Relaxed structures: Fm-3m Pt(111) on Pnma Ni2Ge(001)

8 cells of Pt(111) on 3 of Ni2Ge(001), with [1-21] along [100]; the film is strained by +4.9% and +2.1% in the plane and −4.0% along its normal. The learned potential PET-MAD placed the film on the substrate, for up to three pairs of terminations. DFT then relaxed up to 6 Å on each side of the interface, with the rest of the substrate held and the rest of the film rigid, and the same atoms of each slab alone.

The interface (Ge24Ni48Pt48), relaxed in r2SCAN+rVV10:
120
Lattice="0 5.0554 0 -11.3602 0 0 0 0 40.32" pbc="T T F"
Ge -8.521 0.935 7.197
Ge -4.734 0.935 7.197
Ge -0.948 0.935 7.197
Ni -8.522 3.397 7.644
Ni -4.735 3.397 7.644
Ni -0.948 3.397 7.644
Ni -10.414 1.75 8.379
Ni -6.628 1.75 8.379
Ni -2.841 1.75 8.379
Ge -10.414 4.139 8.701
Ge -6.628 4.139 8.701
Ge -2.841 4.139 8.701
Ni -8.52 0.259 9.553
Ni -4.733 0.259 9.553
Ni -0.946 0.259 9.553
Ni -8.52 2.771 10.07
Ni -4.733 2.771 10.07
Ni -0.946 2.771 10.07
Ge -10.414 1.485 10.737
Ge -6.627 1.485 10.737
Ge -2.84 1.485 10.737
Ni -10.414 4.196 11.101
Ni -6.628 4.196 11.101
Ni -2.841 4.196 11.101
Ni -8.521 0.862 12.007
Ni -4.734 0.862 12.007
Ni -0.947 0.862 12.007
Ge -8.52 3.592 12.37
Ge -4.733 3.592 12.37
Ge -0.947 3.592 12.37
Ni -10.414 2.302 13.053
Ni -6.627 2.302 13.053
Ni -2.84 2.302 13.053
Ni -10.414 4.83 13.649
Ni -6.627 4.83 13.649
Ni -2.84 4.83 13.649
Ge -8.52 1.064 14.331
Ge -4.733 1.064 14.331
Ge -0.947 1.064 14.331
Ni -8.52 3.397 14.712
Ni -4.733 3.397 14.712
Ni -0.947 3.397 14.712
Ni -10.415 1.668 15.591
Ni -6.626 1.667 15.59
Ni -2.84 1.653 15.595
Ge -10.416 4.029 15.922
Ge -6.624 4.029 15.923
Ge -2.84 4.014 15.925
Ni -8.52 0.279 16.686
Ni -4.72 0.266 16.7
Ni -0.961 0.268 16.703
Ni -8.52 2.817 17.2
Ni -4.712 2.761 17.174
Ni -0.971 2.765 17.179
Ge -10.433 1.524 17.96
Ge -6.609 1.523 17.959
Ge -2.841 1.458 17.988
Ni -2.847 4.127 18.213
Ni -10.503 4.195 18.206
Ni -6.532 4.194 18.208
Ni -8.521 1.209 19.211
Ni -4.768 1.18 19.328
Ni -0.913 1.19 19.333
Ge -8.519 3.88 19.493
Ge -4.745 3.826 19.777
Ge -0.938 3.826 19.764
Ni -2.843 2.521 20.17
Ni -10.344 2.581 20.196
Ni -6.696 2.575 20.194
Ni -10.36 0.113 20.422
Ni -6.684 0.111 20.426
Ni -2.838 0.095 20.368
Pt -8.531 3.95 22.035
Pt -4.331 1.253 22.083
Pt -1.374 1.261 22.093
Pt -5.598 3.78 22.249
Pt -0.103 3.788 22.243
Pt -9.9 1.441 22.379
Pt -7.169 1.44 22.377
Pt -2.853 3.744 22.383
Pt -2.854 2.058 24.43
Pt -9.935 4.701 24.42
Pt -7.132 4.7 24.419
Pt -5.645 2.167 24.471
Pt -0.061 2.173 24.472
Pt -8.534 2.269 24.516
Pt -4.298 4.699 24.469
Pt -1.407 4.7 24.468
Pt -8.534 0.522 26.628
Pt -5.706 0.511 26.634
Pt -2.854 0.499 26.639
Pt -0.002 0.513 26.634
Pt -4.258 3.028 26.634
Pt -1.45 3.03 26.634
Pt -9.971 3.062 26.647
Pt -7.096 3.062 26.647
Pt -9.954 1.378 28.789
Pt -7.114 1.378 28.789
Pt -4.274 1.378 28.789
Pt -1.434 1.378 28.789
Pt -8.534 3.906 28.789
Pt -5.694 3.906 28.789
Pt -2.854 3.906 28.789
Pt -0.014 3.906 28.789
Pt -8.533 2.235 30.943
Pt -5.693 2.235 30.943
Pt -2.853 2.235 30.943
Pt -0.012 2.235 30.943
Pt -9.953 4.762 30.943
Pt -7.113 4.762 30.943
Pt -4.273 4.762 30.943
Pt -1.433 4.762 30.943
Pt -8.53 0.563 33.133
Pt -5.69 0.563 33.133
Pt -2.85 0.563 33.133
Pt -0.01 0.563 33.133
Pt -9.95 3.091 33.133
Pt -7.11 3.091 33.133
Pt -4.27 3.091 33.133
Pt -1.43 3.091 33.133

The strained slab of Fm-3m Pt(111) alone (Pt48), relaxed in r2SCAN+rVV10:
48
Lattice="0 5.0554 0 -11.3602 0 0 0 0 24" pbc="T T F"
Pt -9.95 1.298 6.6
Pt -7.111 1.298 6.6
Pt -4.271 1.298 6.6
Pt -1.43 1.298 6.6
Pt -8.531 3.829 6.599
Pt -5.691 3.823 6.6
Pt -2.851 3.831 6.6
Pt -0.01 3.823 6.6
Pt -8.532 2.174 8.793
Pt -5.692 2.171 8.794
Pt -2.852 2.173 8.792
Pt -0.012 2.171 8.794
Pt -9.952 4.7 8.793
Pt -7.112 4.7 8.793
Pt -4.273 4.699 8.793
Pt -1.432 4.699 8.793
Pt -8.533 0.516 10.937
Pt -5.693 0.514 10.937
Pt -2.853 0.515 10.937
Pt -0.013 0.514 10.937
Pt -9.954 3.043 10.937
Pt -7.113 3.043 10.937
Pt -4.273 3.042 10.937
Pt -1.434 3.042 10.937
Pt -9.954 1.372 13.081
Pt -7.114 1.372 13.081
Pt -4.274 1.372 13.081
Pt -1.434 1.372 13.081
Pt -8.534 3.9 13.081
Pt -5.694 3.9 13.081
Pt -2.854 3.9 13.081
Pt -0.014 3.9 13.081
Pt -8.532 2.228 15.235
Pt -5.692 2.228 15.235
Pt -2.852 2.228 15.235
Pt -0.012 2.228 15.235
Pt -9.952 4.756 15.235
Pt -7.112 4.756 15.235
Pt -4.272 4.756 15.235
Pt -1.432 4.756 15.235
Pt -8.53 0.557 17.426
Pt -5.689 0.557 17.426
Pt -2.849 0.557 17.426
Pt -0.009 0.557 17.426
Pt -9.95 3.085 17.426
Pt -7.109 3.085 17.426
Pt -4.269 3.085 17.426
Pt -1.429 3.085 17.426

The interface (Ge24Ni48Pt48), relaxed in r2SCAN+rVV10:
120
Lattice="0 5.0554 0 -11.3602 0 0 0 0 40.32" pbc="T T F"
Ni -10.41 1.645 7.227
Ni -6.623 1.645 7.227
Ni -2.836 1.645 7.227
Ge -10.412 4.091 7.328
Ge -6.625 4.091 7.328
Ge -2.838 4.091 7.328
Ni -8.519 0.263 8.209
Ni -4.732 0.263 8.209
Ni -0.946 0.263 8.209
Ni -8.519 2.823 8.514
Ni -4.733 2.823 8.514
Ni -0.946 2.823 8.514
Ge -10.413 1.541 9.45
Ge -6.626 1.541 9.45
Ge -2.839 1.541 9.45
Ni -10.413 4.196 9.74
Ni -6.627 4.196 9.74
Ni -2.84 4.196 9.74
Ni -8.518 0.865 10.648
Ni -4.732 0.865 10.648
Ni -0.945 0.865 10.648
Ge -8.519 3.58 10.967
Ge -4.732 3.58 10.967
Ge -0.945 3.58 10.967
Ni -10.412 2.318 11.738
Ni -6.626 2.318 11.738
Ni -2.839 2.318 11.738
Ni -10.414 4.83 12.281
Ni -6.627 4.83 12.281
Ni -2.84 4.83 12.281
Ge -8.52 1.064 12.964
Ge -4.733 1.064 12.964
Ge -0.947 1.064 12.964
Ni -8.52 3.397 13.345
Ni -4.733 3.397 13.345
Ni -0.947 3.397 13.345
Ni -10.414 1.658 14.205
Ni -6.627 1.658 14.205
Ni -2.84 1.658 14.205
Ge -10.414 3.991 14.585
Ge -6.627 3.991 14.585
Ge -2.84 3.991 14.585
Ni -8.517 0.234 15.27
Ni -4.736 0.234 15.271
Ni -0.946 0.227 15.266
Ni -0.946 2.733 15.83
Ni -8.513 2.747 15.857
Ni -4.737 2.747 15.856
Ge -10.406 1.465 16.57
Ge -6.624 1.496 16.595
Ge -2.844 1.466 16.572
Ni -10.399 4.196 16.914
Ni -6.625 4.222 16.933
Ni -2.85 4.197 16.914
Ni -8.505 0.86 17.839
Ni -4.743 0.86 17.842
Ni -0.944 0.862 17.829
Ge -8.5 3.538 18.114
Ge -4.747 3.539 18.11
Ge -0.945 3.52 18.061
Ni -10.409 2.221 18.909
Ni -2.836 2.22 18.915
Ni -6.626 2.223 19.044
Ni -10.402 4.772 19.365
Ni -2.843 4.772 19.369
Ni -6.624 4.759 19.467
Ge -0.941 0.86 20.233
Ge -8.545 1.022 20.224
Ge -4.704 1.032 20.226
Ni -4.654 3.38 20.346
Ni -0.937 3.35 20.287
Ni -8.596 3.377 20.354
Pt -6.601 2.41 21.902
Pt -10.791 4.534 22.03
Pt -2.39 4.554 22.044
Pt -7.949 4.838 22.243
Pt -0.909 1.985 22.344
Pt -9.519 2.076 22.286
Pt -3.667 2.099 22.269
Pt -5.22 4.841 22.255
Pt -0.907 0.323 24.426
Pt -9.459 0.41 24.434
Pt -3.718 0.426 24.433
Pt -6.591 0.579 24.432
Pt -7.982 3.015 24.367
Pt -5.197 3.017 24.366
Pt -2.335 2.969 24.448
Pt -10.847 2.966 24.45
Pt -10.855 1.29 26.605
Pt -8.019 1.334 26.602
Pt -5.161 1.335 26.603
Pt -2.322 1.293 26.605
Pt -9.415 3.832 26.603
Pt -3.764 3.836 26.601
Pt -0.91 3.818 26.628
Pt -6.589 3.861 26.57
Pt -9.429 2.176 28.752
Pt -6.59 2.176 28.752
Pt -3.749 2.176 28.752
Pt -0.909 2.176 28.752
Pt -10.85 4.704 28.752
Pt -8.009 4.704 28.752
Pt -5.17 4.704 28.752
Pt -2.329 4.704 28.752
Pt -9.428 0.505 30.907
Pt -6.588 0.505 30.907
Pt -3.748 0.505 30.907
Pt -0.908 0.505 30.907
Pt -10.848 3.032 30.907
Pt -8.008 3.032 30.907
Pt -5.168 3.032 30.907
Pt -2.328 3.032 30.907
Pt -10.845 1.361 33.097
Pt -8.005 1.361 33.097
Pt -5.165 1.361 33.097
Pt -2.325 1.361 33.097
Pt -9.425 3.889 33.097
Pt -6.585 3.889 33.097
Pt -3.745 3.889 33.097
Pt -0.905 3.889 33.097

The interface (Ge24Ni48Pt48), relaxed in r2SCAN+rVV10:
120
Lattice="0 5.0554 0 -11.3602 0 0 0 0 40.32" pbc="T T F"
Ni -8.522 0.05 7.198
Ni -4.735 0.05 7.198
Ni -0.949 0.05 7.198
Ni -8.522 2.7 7.623
Ni -4.735 2.7 7.623
Ni -0.949 2.7 7.623
Ge -10.415 1.385 7.791
Ge -6.628 1.385 7.791
Ge -2.841 1.385 7.791
Ni -10.415 4.139 8.459
Ni -6.628 4.139 8.459
Ni -2.841 4.139 8.459
Ni -8.515 0.848 9.419
Ni -4.729 0.848 9.419
Ni -0.942 0.848 9.419
Ge -8.52 3.575 9.755
Ge -4.733 3.575 9.755
Ge -0.947 3.575 9.755
Ni -10.411 2.26 10.444
Ni -6.624 2.26 10.444
Ni -2.838 2.26 10.444
Ni -10.413 4.797 10.997
Ni -6.627 4.797 10.997
Ni -2.84 4.797 10.997
Ge -8.52 1.056 11.715
Ge -4.733 1.056 11.715
Ge -0.946 1.056 11.715
Ni -8.52 3.397 12.093
Ni -4.733 3.397 12.093
Ni -0.947 3.397 12.093
Ni -10.414 1.658 12.953
Ni -6.627 1.658 12.953
Ni -2.84 1.658 12.953
Ge -10.414 3.991 13.334
Ge -6.627 3.991 13.334
Ge -2.84 3.991 13.334
Ni -8.52 0.226 14.016
Ni -4.733 0.226 14.016
Ni -0.947 0.226 14.016
Ni -8.52 2.753 14.612
Ni -4.733 2.753 14.612
Ni -0.947 2.753 14.612
Ge -10.431 1.458 15.302
Ge -6.627 1.452 15.281
Ge -2.823 1.458 15.302
Ni -10.443 4.18 15.688
Ni -6.627 4.18 15.671
Ni -2.811 4.18 15.688
Ni -8.528 0.852 16.509
Ni -4.726 0.852 16.509
Ni -0.947 0.849 16.59
Ge -8.533 3.581 16.906
Ge -4.721 3.581 16.907
Ge -0.947 3.583 17.011
Ni -10.424 2.279 17.612
Ni -6.627 2.285 17.552
Ni -2.831 2.278 17.613
Ni -10.421 4.819 18.212
Ni -6.627 4.816 18.183
Ni -2.834 4.818 18.211
Ge -8.504 1.026 18.841
Ge -4.752 1.026 18.841
Ge -0.948 1.075 18.981
Ni -8.501 3.337 19.235
Ni -4.755 3.337 19.236
Ni -0.946 3.416 19.416
Ni -10.335 1.649 20.127
Ni -2.921 1.647 20.127
Ni -6.628 1.707 20.06
Ge -6.628 4.132 20.43
Ge -10.267 4.135 20.49
Ge -2.986 4.135 20.489
Pt -0.95 0.3 21.517
Pt -8.152 2.97 22.021
Pt -5.116 2.964 22.026
Pt -9.417 0.473 22.281
Pt -6.635 0.55 22.303
Pt -3.851 0.467 22.278
Pt -11 2.76 22.333
Pt -2.271 2.756 22.335
Pt -9.458 3.731 24.417
Pt -6.635 3.748 24.37
Pt -3.812 3.73 24.418
Pt -10.925 1.134 24.465
Pt -2.346 1.131 24.466
Pt -8.06 1.278 24.474
Pt -5.209 1.276 24.474
Pt -0.955 3.749 24.462
Pt -0.956 2.041 26.63
Pt -9.48 2.088 26.632
Pt -6.636 2.115 26.639
Pt -3.792 2.087 26.633
Pt -10.886 4.578 26.64
Pt -8.049 4.613 26.604
Pt -5.223 4.612 26.604
Pt -2.385 4.577 26.641
Pt -9.476 0.419 28.776
Pt -6.636 0.419 28.776
Pt -3.796 0.419 28.776
Pt -0.956 0.419 28.776
Pt -10.896 2.946 28.776
Pt -8.056 2.946 28.776
Pt -5.216 2.946 28.776
Pt -2.376 2.946 28.776
Pt -10.895 1.275 30.931
Pt -8.055 1.275 30.931
Pt -5.215 1.275 30.931
Pt -2.374 1.275 30.931
Pt -9.475 3.803 30.931
Pt -6.635 3.803 30.931
Pt -3.795 3.803 30.931
Pt -0.955 3.803 30.931
Pt -9.472 2.132 33.121
Pt -6.632 2.132 33.121
Pt -3.792 2.132 33.121
Pt -0.952 2.132 33.121
Pt -10.892 4.659 33.121
Pt -8.052 4.659 33.121
Pt -5.212 4.659 33.121
Pt -2.372 4.659 33.121
